Relaxed structures from a DFT study of these cases:
- a 2-atom Ir cluster on bare wurtzite ZnO(10-10)
- a single Ir adatom on bare wurtzite ZnO(10-10)
- a 3-atom Ir cluster on bare wurtzite ZnO(10-10)
- a 4-atom Ir cluster on bare wurtzite ZnO(10-10)
- a 5-atom Ir cluster on bare wurtzite ZnO(10-10)
- a 6-atom Ir cluster on bare wurtzite ZnO(10-10)

They can include metastable forms and reference structures, such as a clean host or a free molecule. Learned potentials proposed many of the starting structures, and made any amorphous part.

A slab (Ir6O64Zn64, net moment 3 μB), relaxed in rev-vdW-DF2 with the first 64 atoms held:
134
Lattice="12.9027 0 0 0 10.3924 0 0 0 27.8" pbc="T T F"
O 1.607 1.972 2
O 4.833 1.972 2
O 8.059 1.972 2
O 11.284 1.972 2
O 1.607 7.168 2
O 4.833 7.168 2
O 8.059 7.168 2
O 11.284 7.168 2
Zn 1.607 0.163 2.344
Zn 4.833 0.163 2.344
Zn 8.059 0.163 2.344
Zn 11.284 0.163 2.344
Zn 1.607 5.359 2.344
Zn 4.833 5.359 2.344
Zn 8.059 5.359 2.344
Zn 11.284 5.359 2.344
Zn 3.22 2.578 2.815
Zn 6.446 2.578 2.815
Zn 9.671 2.578 2.815
Zn 12.897 2.578 2.815
Zn 3.22 7.774 2.815
Zn 6.446 7.774 2.815
Zn 9.671 7.774 2.815
Zn 12.897 7.774 2.815
O 3.22 4.541 2.964
O 6.446 4.541 2.964
O 9.671 4.541 2.964
O 12.897 4.541 2.964
O 3.22 9.737 2.964
O 6.446 9.737 2.964
O 9.671 9.737 2.964
O 12.897 9.737 2.964
O 3.22 1.941 4.765
O 6.446 1.941 4.765
O 9.671 1.941 4.765
O 12.897 1.941 4.765
O 3.22 7.137 4.765
O 6.446 7.137 4.765
O 9.671 7.137 4.765
O 12.897 7.137 4.765
Zn 3.22 5.179 4.878
Zn 6.446 5.179 4.878
Zn 9.671 5.179 4.878
Zn 12.897 5.179 4.878
Zn 3.22 10.376 4.878
Zn 6.446 10.376 4.878
Zn 9.671 10.376 4.878
Zn 12.897 10.376 4.878
Zn 1.607 2.556 5.675
Zn 4.833 2.556 5.675
Zn 8.059 2.556 5.675
Zn 11.284 2.556 5.675
Zn 1.607 7.752 5.675
Zn 4.833 7.752 5.675
Zn 8.059 7.752 5.675
Zn 11.284 7.752 5.675
O 1.607 4.53 5.758
O 4.833 4.53 5.758
O 8.059 4.53 5.758
O 11.284 4.53 5.758
O 1.607 9.726 5.758
O 4.833 9.726 5.758
O 8.059 9.726 5.758
O 11.284 9.726 5.758
O 1.606 1.946 7.602
O 4.834 1.946 7.601
O 8.053 1.929 7.605
O 11.29 1.929 7.605
O 1.585 7.123 7.553
O 4.856 7.123 7.553
O 8.071 7.118 7.581
O 11.272 7.118 7.581
Zn 1.603 5.143 7.654
Zn 4.837 5.143 7.654
Zn 8.058 5.133 7.674
Zn 11.285 5.133 7.674
Zn 8.064 10.331 7.679
Zn 11.279 10.331 7.679
Zn 1.59 10.36 7.654
Zn 4.85 10.36 7.654
Zn 3.22 7.855 8.346
Zn 6.445 2.539 8.547
Zn 12.898 2.539 8.547
Zn 9.671 2.564 8.524
Zn 9.671 7.731 8.541
Zn 6.457 7.787 8.469
Zn 12.886 7.787 8.469
Zn 3.22 2.506 8.551
O 3.22 4.486 8.62
O 9.671 9.713 8.645
O 0.013 4.518 8.652
O 6.427 4.518 8.652
O 9.671 4.539 8.657
O 0.011 9.762 8.673
O 3.22 9.817 8.66
O 6.429 9.761 8.673
O 3.22 7.143 10.15
Zn 3.22 5.208 10.44
O 6.503 7.124 10.352
O 12.84 7.124 10.352
O 0.048 1.931 10.522
O 6.392 1.931 10.522
O 9.672 1.907 10.461
O 9.671 7.113 10.493
O 3.22 1.962 10.56
Zn 9.671 5.135 10.64
Zn 6.526 5.171 10.553
Zn 12.817 5.17 10.553
Zn 0.016 10.321 10.639
Zn 3.22 10.329 10.603
Zn 6.424 10.321 10.639
Zn 9.672 10.32 10.611
Zn 1.624 7.642 11.148
Zn 4.816 7.642 11.147
Zn 8.062 2.687 11.165
Zn 11.281 2.688 11.165
Zn 8.055 7.934 11.166
Zn 11.288 7.933 11.166
Zn 1.607 2.761 11.257
Zn 4.833 2.761 11.257
O 8.047 4.519 11.504
O 11.296 4.519 11.504
O 8.044 9.764 11.501
O 11.298 9.764 11.501
O 1.622 4.662 11.578
O 4.818 4.662 11.578
O 1.637 9.699 11.601
O 4.803 9.699 11.6
Ir 1.999 6.008 13.182
Ir 4.442 6.008 13.182
Ir 2.011 8.599 13.392
Ir 4.429 8.599 13.392
Ir 2.038 7.156 15.304
Ir 4.402 7.156 15.304
